Relaxed surfaces of Hf4Mo4CaSn3B12 (P-3m1)

Miller indices refer to the conventional cell with roughly a = 6.2 Å, c = 17.8 Å. A slab's termination, or an adsorbate's site, needn't be the most stable one. Unless it was free, the lattice is the bulk crystal's, which may come from another functional.

A (0001) slab (24 B, 2 Ca, 8 Hf, 8 Mo and 6 Sn atoms), relaxed in r2SCAN:
48
Lattice="6.249 0 0 -3.1245 5.4118 0 0 0 31.5988" pbc="T T F"
Ca 3.124 1.804 7.883
Sn 0 1.78 8.552
Sn -1.583 4.522 8.552
Sn 1.583 4.522 8.552
Mo 0 0 10.895
Mo -1.536 2.721 10.875
Mo 1.536 2.721 10.875
Mo 0 5.381 10.875
B 1.564 0.903 12.298
B 4.685 0.903 12.298
B 0 1.808 12.312
B 3.124 1.804 12.268
B 0 3.608 12.314
B 3.124 3.606 12.298
B -1.559 4.508 12.312
B 1.559 4.508 12.312
Hf 0 0 14.045
Hf 3.124 0.002 14.041
Hf 1.564 2.705 14.041
Hf 4.685 2.705 14.041
B 1.562 0.902 15.801
B 4.687 0.902 15.801
B 0 1.804 15.798
B 3.124 1.804 15.797
B 0 3.608 15.801
B 3.124 3.608 15.801
B -1.562 4.51 15.798
B 1.562 4.51 15.798
Hf 0 0 17.554
Hf -1.56 2.707 17.558
Hf 1.56 2.707 17.558
Hf 0 5.41 17.558
B 1.566 0.904 19.286
B 4.683 0.904 19.286
B 0 1.806 19.301
B 3.124 1.804 19.285
B 0 3.608 19.331
B 3.124 3.604 19.286
B -1.56 4.509 19.301
B 1.56 4.509 19.301
Mo 0 0 20.703
Mo 3.124 0.031 20.724
Mo 1.589 2.691 20.724
Mo 4.66 2.691 20.724
Sn 1.541 0.89 23.047
Sn 4.708 0.89 23.047
Sn 3.124 3.632 23.047
Ca 0 3.608 23.716

A (0001) slab with H added as an adsorbate (24 B, 2 Ca, 1 H, 8 Hf, 8 Mo and 6 Sn atoms), relaxed in r2SCAN with the first 40 atoms held:
49
Lattice="6.249 0 0 -3.1245 5.4118 0 0 0 31.5988" pbc="T T F"
Ca 3.124 1.804 6.633
Sn 0 1.78 7.302
Sn -1.583 4.522 7.302
Sn 1.583 4.522 7.302
Mo 0 0 9.645
Mo -1.536 2.721 9.625
Mo 1.536 2.721 9.625
Mo 0 5.381 9.625
B 1.564 0.903 11.048
B 4.685 0.903 11.048
B 3.124 1.804 11.018
B 3.124 3.606 11.048
B 0 1.808 11.062
B 0 3.608 11.064
B -1.559 4.508 11.062
B 1.559 4.508 11.062
Hf 0 0 12.795
Hf 3.124 0.002 12.791
Hf 1.564 2.705 12.791
Hf 4.685 2.705 12.791
B 0 1.804 14.548
B 3.124 1.804 14.547
B -1.562 4.51 14.548
B 1.562 4.51 14.548
B 1.562 0.902 14.551
B 4.687 0.902 14.551
B 0 3.608 14.551
B 3.124 3.608 14.551
Hf 0 0 16.304
Hf -1.56 2.707 16.308
Hf 1.56 2.707 16.308
Hf 0 5.41 16.308
B 1.566 0.904 18.036
B 4.683 0.904 18.036
B 3.124 1.804 18.035
B 3.124 3.604 18.036
B 0 1.806 18.051
B 0 3.608 18.081
B -1.56 4.509 18.051
B 1.56 4.509 18.051
Mo 3.106 0.026 19.491
Mo 1.584 2.696 19.474
Mo 4.676 2.708 19.466
Mo 3.132 5.398 19.478
Sn 4.728 0.938 21.633
Sn 1.52 0.927 21.807
Sn 3.177 3.585 21.784
Ca 0.071 3.685 22.457
H 4.564 0.11 23.205

A (0001) slab with H added as an adsorbate (24 B, 2 Ca, 1 H, 8 Hf, 8 Mo and 6 Sn atoms), relaxed in r2SCAN with the first 40 atoms held:
49
Lattice="6.249 0 0 -3.1245 5.4118 0 0 0 31.5988" pbc="T T F"
Ca 3.124 1.804 6.633
Sn 0 1.78 7.302
Sn -1.583 4.522 7.302
Sn 1.583 4.522 7.302
Mo 0 0 9.645
Mo -1.536 2.721 9.625
Mo 1.536 2.721 9.625
Mo 0 5.381 9.625
B 1.564 0.903 11.048
B 4.685 0.903 11.048
B 3.124 1.804 11.018
B 3.124 3.606 11.048
B 0 1.808 11.062
B 0 3.608 11.064
B -1.559 4.508 11.062
B 1.559 4.508 11.062
Hf 0 0 12.795
Hf 3.124 0.002 12.791
Hf 1.564 2.705 12.791
Hf 4.685 2.705 12.791
B 0 1.804 14.548
B 3.124 1.804 14.547
B -1.562 4.51 14.548
B 1.562 4.51 14.548
B 1.562 0.902 14.551
B 4.687 0.902 14.551
B 0 3.608 14.551
B 3.124 3.608 14.551
Hf 0 0 16.304
Hf -1.56 2.707 16.308
Hf 1.56 2.707 16.308
Hf 0 5.41 16.308
B 1.566 0.904 18.036
B 4.683 0.904 18.036
B 3.124 1.804 18.035
B 3.124 3.604 18.036
B 0 1.806 18.051
B 0 3.608 18.081
B -1.56 4.509 18.051
B 1.56 4.509 18.051
Mo 3.124 0.01 19.449
Mo 0 0.007 19.479
Mo 1.583 2.698 19.486
Mo 4.666 2.698 19.486
Sn 1.586 0.893 21.748
Sn 4.663 0.893 21.748
Sn 3.124 3.646 21.819
Ca 0 3.607 22.454
H 0 1.428 22.915

A (0001) slab with H added as an adsorbate (24 B, 2 Ca, 1 H, 8 Hf, 8 Mo and 6 Sn atoms), relaxed in r2SCAN with the first 40 atoms held:
49
Lattice="6.249 0 0 -3.1245 5.4118 0 0 0 31.5988" pbc="T T F"
Ca 3.124 1.804 6.633
Sn 0 1.78 7.302
Sn -1.583 4.522 7.302
Sn 1.583 4.522 7.302
Mo 0 0 9.645
Mo -1.536 2.721 9.625
Mo 1.536 2.721 9.625
Mo 0 5.381 9.625
B 1.564 0.903 11.048
B 4.685 0.903 11.048
B 3.124 1.804 11.018
B 3.124 3.606 11.048
B 0 1.808 11.062
B 0 3.608 11.064
B -1.559 4.508 11.062
B 1.559 4.508 11.062
Hf 0 0 12.795
Hf 3.124 0.002 12.791
Hf 1.564 2.705 12.791
Hf 4.685 2.705 12.791
B 0 1.804 14.548
B 3.124 1.804 14.547
B -1.562 4.51 14.548
B 1.562 4.51 14.548
B 1.562 0.902 14.551
B 4.687 0.902 14.551
B 0 3.608 14.551
B 3.124 3.608 14.551
Hf 0 0 16.304
Hf -1.56 2.707 16.308
Hf 1.56 2.707 16.308
Hf 0 5.41 16.308
B 1.566 0.904 18.036
B 4.683 0.904 18.036
B 3.124 1.804 18.035
B 3.124 3.604 18.036
B 0 1.806 18.051
B 0 3.608 18.081
B -1.56 4.509 18.051
B 1.56 4.509 18.051
Mo 3.11 0.02 19.488
Mo 1.583 2.694 19.469
Mo 4.662 2.708 19.488
Mo -3.111 5.404 19.475
Sn 4.693 0.898 21.597
Sn 1.556 0.9 21.788
Sn 3.123 3.615 21.788
Ca 0.017 3.598 22.415
H 4.783 0.846 23.339

A (0001) slab with H added as an adsorbate (24 B, 2 Ca, 1 H, 8 Hf, 8 Mo and 6 Sn atoms), relaxed in r2SCAN with the first 40 atoms held:
49
Lattice="6.249 0 0 -3.1245 5.4118 0 0 0 31.5988" pbc="T T F"
Ca 3.124 1.804 6.633
Sn 0 1.78 7.302
Sn -1.583 4.522 7.302
Sn 1.583 4.522 7.302
Mo 0 0 9.645
Mo -1.536 2.721 9.625
Mo 1.536 2.721 9.625
Mo 0 5.381 9.625
B 1.564 0.903 11.048
B 4.685 0.903 11.048
B 3.124 1.804 11.018
B 3.124 3.606 11.048
B 0 1.808 11.062
B 0 3.608 11.064
B -1.559 4.508 11.062
B 1.559 4.508 11.062
Hf 0 0 12.795
Hf 3.124 0.002 12.791
Hf 1.564 2.705 12.791
Hf 4.685 2.705 12.791
B 0 1.804 14.548
B 3.124 1.804 14.547
B -1.562 4.51 14.548
B 1.562 4.51 14.548
B 1.562 0.902 14.551
B 4.687 0.902 14.551
B 0 3.608 14.551
B 3.124 3.608 14.551
Hf 0 0 16.304
Hf -1.56 2.707 16.308
Hf 1.56 2.707 16.308
Hf 0 5.41 16.308
B 1.566 0.904 18.036
B 4.683 0.904 18.036
B 3.124 1.804 18.035
B 3.124 3.604 18.036
B 0 1.806 18.051
B 0 3.608 18.081
B -1.56 4.509 18.051
B 1.56 4.509 18.051
Mo 0 0 19.481
Mo 3.124 0.036 19.503
Mo 1.593 2.688 19.503
Mo 4.656 2.688 19.503
H 3.124 1.804 20.292
Sn 1.505 0.869 21.86
Sn 4.744 0.869 21.86
Sn 3.124 3.673 21.86
Ca 0 3.608 22.458

A (0001) slab with CO added as an adsorbate (24 B, 1 C, 2 Ca, 8 Hf, 8 Mo, 1 O and 6 Sn atoms), relaxed in r2SCAN with the first 40 atoms held:
50
Lattice="6.249 0 0 -3.1245 5.4118 0 0 0 31.5988" pbc="T T F"
Ca 3.124 1.804 6.633
Sn 0 1.78 7.302
Sn -1.583 4.522 7.302
Sn 1.583 4.522 7.302
Mo 0 0 9.645
Mo -1.536 2.721 9.625
Mo 1.536 2.721 9.625
Mo 0 5.381 9.625
B 1.564 0.903 11.048
B 4.685 0.903 11.048
B 3.124 1.804 11.018
B 3.124 3.606 11.048
B 0 1.808 11.062
B 0 3.608 11.064
B -1.559 4.508 11.062
B 1.559 4.508 11.062
Hf 0 0 12.795
Hf 3.124 0.002 12.791
Hf 1.564 2.705 12.791
Hf 4.685 2.705 12.791
B 0 1.804 14.548
B 3.124 1.804 14.547
B -1.562 4.51 14.548
B 1.562 4.51 14.548
B 1.562 0.902 14.551
B 4.687 0.902 14.551
B 0 3.608 14.551
B 3.124 3.608 14.551
Hf 0 0 16.304
Hf -1.56 2.707 16.308
Hf 1.56 2.707 16.308
Hf 0 5.41 16.308
B 1.566 0.904 18.036
B 4.683 0.904 18.036
B 3.124 1.804 18.035
B 3.124 3.604 18.036
B 0 1.806 18.051
B 0 3.608 18.081
B -1.56 4.509 18.051
B 1.56 4.509 18.051
Mo 3.126 0.031 19.48
Mo 6.248 0.001 19.457
Mo 1.589 2.69 19.478
Mo 4.66 2.689 19.48
Sn 1.542 0.895 21.786
Sn 4.708 0.89 21.801
Sn 3.12 3.628 21.786
Ca -0.019 3.619 22.559
C -1.292 4.354 24.683
O -1.904 4.707 25.568

A (0001) slab with CO added as an adsorbate (24 B, 1 C, 2 Ca, 8 Hf, 8 Mo, 1 O and 6 Sn atoms), relaxed in r2SCAN with the first 40 atoms held:
50
Lattice="6.249 0 0 -3.1245 5.4118 0 0 0 31.5988" pbc="T T F"
Ca 3.124 1.804 6.633
Sn 0 1.78 7.302
Sn -1.583 4.522 7.302
Sn 1.583 4.522 7.302
Mo 0 0 9.645
Mo -1.536 2.721 9.625
Mo 1.536 2.721 9.625
Mo 0 5.381 9.625
B 1.564 0.903 11.048
B 4.685 0.903 11.048
B 3.124 1.804 11.018
B 3.124 3.606 11.048
B 0 1.808 11.062
B 0 3.608 11.064
B -1.559 4.508 11.062
B 1.559 4.508 11.062
Hf 0 0 12.795
Hf 3.124 0.002 12.791
Hf 1.564 2.705 12.791
Hf 4.685 2.705 12.791
B 0 1.804 14.548
B 3.124 1.804 14.547
B -1.562 4.51 14.548
B 1.562 4.51 14.548
B 1.562 0.902 14.551
B 4.687 0.902 14.551
B 0 3.608 14.551
B 3.124 3.608 14.551
Hf 0 0 16.304
Hf -1.56 2.707 16.308
Hf 1.56 2.707 16.308
Hf 0 5.41 16.308
B 1.566 0.904 18.036
B 4.683 0.904 18.036
B 3.124 1.804 18.035
B 3.124 3.604 18.036
B 0 1.806 18.051
B 0 3.608 18.081
B -1.56 4.509 18.051
B 1.56 4.509 18.051
Mo 3.124 0.031 19.48
Mo 1.589 2.691 19.48
Mo 4.66 2.691 19.481
Mo 3.124 5.41 19.457
Sn 1.542 0.891 21.789
Sn 4.707 0.89 21.789
Sn 3.125 3.635 21.801
Ca 0 3.605 22.557
C -0.039 1.632 24.956
O -0.031 2.778 24.959

A (0001) slab (24 B, 2 Ca, 8 Hf, 8 Mo and 6 Sn atoms), relaxed in HSE06+D4 with the first 40 atoms held:
48
Lattice="6.249 0 0 -3.1245 5.4118 0 0 0 31.5988" pbc="T T F"
Ca 3.124 1.804 6.633
Sn 0 1.78 7.302
Sn -1.583 4.522 7.302
Sn 1.583 4.522 7.302
Mo 0 0 9.645
Mo -1.536 2.721 9.625
Mo 1.536 2.721 9.625
Mo 0 5.381 9.625
B 1.564 0.903 11.048
B 4.685 0.903 11.048
B 3.124 1.804 11.018
B 3.124 3.606 11.048
B 0 1.808 11.062
B 0 3.608 11.064
B -1.559 4.508 11.062
B 1.559 4.508 11.062
Hf 0 0 12.795
Hf 3.124 0.002 12.791
Hf 1.564 2.705 12.791
Hf 4.685 2.705 12.791
B 0 1.804 14.548
B 3.124 1.804 14.547
B -1.562 4.51 14.548
B 1.562 4.51 14.548
B 1.562 0.902 14.551
B 4.687 0.902 14.551
B 0 3.608 14.551
B 3.124 3.608 14.551
Hf 0 0 16.304
Hf -1.56 2.707 16.308
Hf 1.56 2.707 16.308
Hf 0 5.41 16.308
B 1.566 0.904 18.036
B 4.683 0.904 18.036
B 3.124 1.804 18.035
B 3.124 3.604 18.036
B 0 1.806 18.051
B 0 3.608 18.081
B -1.56 4.509 18.051
B 1.56 4.509 18.051
Mo 0 0 19.413
Mo 3.124 0.034 19.443
Mo 1.591 2.689 19.443
Mo 4.658 2.689 19.443
Sn 1.545 0.892 21.711
Sn 4.704 0.892 21.711
Sn 3.124 3.628 21.711
Ca 0 3.608 22.383

A (0001) slab with H added as an adsorbate (24 B, 2 Ca, 1 H, 8 Hf, 8 Mo and 6 Sn atoms), relaxed in HSE06+D4 with the first 40 atoms held:
49
Lattice="6.249 0 0 -3.1245 5.4118 0 0 0 31.5988" pbc="T T F"
Ca 3.124 1.804 6.633
Sn 0 1.78 7.302
Sn -1.583 4.522 7.302
Sn 1.583 4.522 7.302
Mo 0 0 9.645
Mo -1.536 2.721 9.625
Mo 1.536 2.721 9.625
Mo 0 5.381 9.625
B 1.564 0.903 11.048
B 4.685 0.903 11.048
B 3.124 1.804 11.018
B 3.124 3.606 11.048
B 0 1.808 11.062
B 0 3.608 11.064
B -1.559 4.508 11.062
B 1.559 4.508 11.062
Hf 0 0 12.795
Hf 3.124 0.002 12.791
Hf 1.564 2.705 12.791
Hf 4.685 2.705 12.791
B 0 1.804 14.548
B 3.124 1.804 14.547
B -1.562 4.51 14.548
B 1.562 4.51 14.548
B 1.562 0.902 14.551
B 4.687 0.902 14.551
B 0 3.608 14.551
B 3.124 3.608 14.551
Hf 0 0 16.304
Hf -1.56 2.707 16.308
Hf 1.56 2.707 16.308
Hf 0 5.41 16.308
B 1.566 0.904 18.036
B 4.683 0.904 18.036
B 3.124 1.804 18.035
B 3.124 3.604 18.036
B 0 1.806 18.051
B 0 3.608 18.081
B -1.56 4.509 18.051
B 1.56 4.509 18.051
Mo 3.103 0.028 19.448
Mo 1.586 2.695 19.434
Mo 4.673 2.704 19.435
Mo -3.115 5.4 19.441
Sn 4.704 0.93 21.539
Sn 1.525 0.923 21.719
Sn 3.164 3.593 21.713
Ca 0.067 3.675 22.322
H 4.589 0.188 23.141

A (0001) slab with H added as an adsorbate (24 B, 2 Ca, 1 H, 8 Hf, 8 Mo and 6 Sn atoms), relaxed in HSE06+D4 with the first 40 atoms held:
49
Lattice="6.249 0 0 -3.1245 5.4118 0 0 0 31.5988" pbc="T T F"
Ca 3.124 1.804 6.633
Sn 0 1.78 7.302
Sn -1.583 4.522 7.302
Sn 1.583 4.522 7.302
Mo 0 0 9.645
Mo -1.536 2.721 9.625
Mo 1.536 2.721 9.625
Mo 0 5.381 9.625
B 1.564 0.903 11.048
B 4.685 0.903 11.048
B 3.124 1.804 11.018
B 3.124 3.606 11.048
B 0 1.808 11.062
B 0 3.608 11.064
B -1.559 4.508 11.062
B 1.559 4.508 11.062
Hf 0 0 12.795
Hf 3.124 0.002 12.791
Hf 1.564 2.705 12.791
Hf 4.685 2.705 12.791
B 0 1.804 14.548
B 3.124 1.804 14.547
B -1.562 4.51 14.548
B 1.562 4.51 14.548
B 1.562 0.902 14.551
B 4.687 0.902 14.551
B 0 3.608 14.551
B 3.124 3.608 14.551
Hf 0 0 16.304
Hf -1.56 2.707 16.308
Hf 1.56 2.707 16.308
Hf 0 5.41 16.308
B 1.566 0.904 18.036
B 4.683 0.904 18.036
B 3.124 1.804 18.035
B 3.124 3.604 18.036
B 0 1.806 18.051
B 0 3.608 18.081
B -1.56 4.509 18.051
B 1.56 4.509 18.051
Mo 3.113 0.023 19.444
Mo 1.586 2.692 19.432
Mo 4.661 2.705 19.444
Mo -3.112 5.404 19.441
Sn 4.683 0.904 21.518
Sn 1.562 0.895 21.708
Sn 3.131 3.612 21.708
Ca 0.027 3.592 22.311
H 4.827 0.821 23.25

A (0001) slab with CO added as an adsorbate (24 B, 1 C, 2 Ca, 8 Hf, 8 Mo, 1 O and 6 Sn atoms), relaxed in HSE06+D4 with the first 40 atoms held:
50
Lattice="6.249 0 0 -3.1245 5.4118 0 0 0 31.5988" pbc="T T F"
Ca 3.124 1.804 6.633
Sn 0 1.78 7.302
Sn -1.583 4.522 7.302
Sn 1.583 4.522 7.302
Mo 0 0 9.645
Mo -1.536 2.721 9.625
Mo 1.536 2.721 9.625
Mo 0 5.381 9.625
B 1.564 0.903 11.048
B 4.685 0.903 11.048
B 3.124 1.804 11.018
B 3.124 3.606 11.048
B 0 1.808 11.062
B 0 3.608 11.064
B -1.559 4.508 11.062
B 1.559 4.508 11.062
Hf 0 0 12.795
Hf 3.124 0.002 12.791
Hf 1.564 2.705 12.791
Hf 4.685 2.705 12.791
B 0 1.804 14.548
B 3.124 1.804 14.547
B -1.562 4.51 14.548
B 1.562 4.51 14.548
B 1.562 0.902 14.551
B 4.687 0.902 14.551
B 0 3.608 14.551
B 3.124 3.608 14.551
Hf 0 0 16.304
Hf -1.56 2.707 16.308
Hf 1.56 2.707 16.308
Hf 0 5.41 16.308
B 1.566 0.904 18.036
B 4.683 0.904 18.036
B 3.124 1.804 18.035
B 3.124 3.604 18.036
B 0 1.806 18.051
B 0 3.608 18.081
B -1.56 4.509 18.051
B 1.56 4.509 18.051
Mo 3.125 0.033 19.444
Mo 6.247 0.001 19.415
Mo 1.592 2.689 19.443
Mo 4.658 2.688 19.444
Sn 1.546 0.897 21.7
Sn 4.701 0.894 21.714
Sn 3.12 3.624 21.7
Ca -0.012 3.615 22.44
C -1.294 4.355 24.574
O -1.902 4.706 25.454
